Relaxed surfaces of NbV2P (Cmcm)

Miller indices refer to the conventional cell with roughly a = 3.3 Å, b = 9.3 Å, c = 7.4 Å. A slab's termination, or an adsorbate's site, needn't be the most stable one. Unless it was free, the lattice is the bulk crystal's, which may come from another functional.

A (130) slab (8 Nb, 8 P and 16 V atoms), relaxed in RPBE:
32
Lattice="6.8269 0 0 0 7.4237 0 0 0 22.8365" pbc="T T F"
P 1.534 5.568 7.341
Nb 4.086 5.568 7.904
V 6.484 4.155 8
V 6.484 6.981 8
V 2.265 0.34 8.249
V 2.265 3.372 8.249
P 0.408 1.856 8.266
Nb 4.636 1.856 8.404
P 5.944 5.568 9.762
Nb 1.681 5.568 10.031
V 4.093 4.097 10.12
V 4.093 7.039 10.12
V 6.658 0.425 10.319
V 6.658 3.286 10.319
Nb 2.186 1.856 10.538
P 4.805 1.856 10.898
P 3.481 5.568 11.939
Nb 6.101 5.568 12.298
V 1.628 4.137 12.518
V 1.628 6.998 12.518
V 4.193 0.385 12.716
V 4.193 3.327 12.716
Nb 6.605 1.856 12.805
P 2.342 1.856 13.075
Nb 3.651 5.568 14.433
V 6.022 4.052 14.588
P 1.052 5.568 14.57
V 6.022 7.084 14.588
V 1.802 0.443 14.836
V 1.802 3.269 14.836
Nb 4.201 1.856 14.933
P 6.753 1.856 15.496

A (130) slab with CO added as an adsorbate (1 C, 8 Nb, 1 O, 8 P and 16 V atoms), relaxed in RPBE with the first 17 atoms held:
34
Lattice="6.8269 0 0 0 7.4237 0 0 0 22.8365" pbc="T T F"
P 1.534 5.568 6.091
Nb 4.086 5.568 6.654
V 6.484 4.155 6.75
V 6.484 6.981 6.75
V 2.265 0.34 6.999
P 0.408 1.856 7.016
V 2.265 3.372 6.999
Nb 4.636 1.856 7.154
P 5.944 5.568 8.512
Nb 1.681 5.568 8.781
V 4.093 4.097 8.87
V 4.093 7.039 8.87
V 6.658 0.425 9.069
V 6.658 3.286 9.069
Nb 2.186 1.856 9.288
P 4.805 1.856 9.648
P 3.481 5.568 10.689
Nb 6.096 5.661 11.056
V 1.595 4.162 11.224
V 1.654 7.026 11.257
V 4.211 3.345 11.404
V 4.182 0.385 11.533
Nb 6.615 1.821 11.566
P 2.353 1.896 11.826
Nb 3.586 5.469 13.178
V 6.123 4.084 13.302
P 1.043 5.655 13.264
V 1.757 3.338 13.536
V 6.003 7.158 13.496
V 1.929 0.476 13.636
Nb 4.273 2.121 13.685
C 3.94 0.04 14.138
P 6.812 1.899 14.249
O 4.636 6.468 14.801

A (130) slab with CO added as an adsorbate (1 C, 8 Nb, 1 O, 8 P and 16 V atoms), relaxed in RPBE with the first 17 atoms held:
34
Lattice="6.8269 0 0 0 7.4237 0 0 0 22.8365" pbc="T T F"
P 1.534 5.568 6.091
Nb 4.086 5.568 6.654
V 6.484 4.155 6.75
V 6.484 6.981 6.75
V 2.265 0.34 6.999
P 0.408 1.856 7.016
V 2.265 3.372 6.999
Nb 4.636 1.856 7.154
P 5.944 5.568 8.512
Nb 1.681 5.568 8.781
V 4.093 4.097 8.87
V 4.093 7.039 8.87
V 6.658 0.425 9.069
V 6.658 3.286 9.069
Nb 2.186 1.856 9.288
P 4.805 1.856 9.648
P 3.481 5.568 10.689
Nb 6.08 5.475 11.039
V 1.626 6.991 11.205
V 1.661 4.098 11.252
V 4.2 0.391 11.406
V 4.168 3.319 11.544
Nb 6.609 1.881 11.566
P 2.341 1.818 11.832
P 1.005 5.524 13.152
Nb 3.626 5.657 13.214
V 6.04 7.045 13.266
V 6.024 3.955 13.408
V 1.774 0.386 13.552
V 1.93 3.223 13.67
Nb 4.302 1.544 13.783
C 4.095 3.673 14.009
P 6.821 1.781 14.255
O 3.166 4.28 14.855
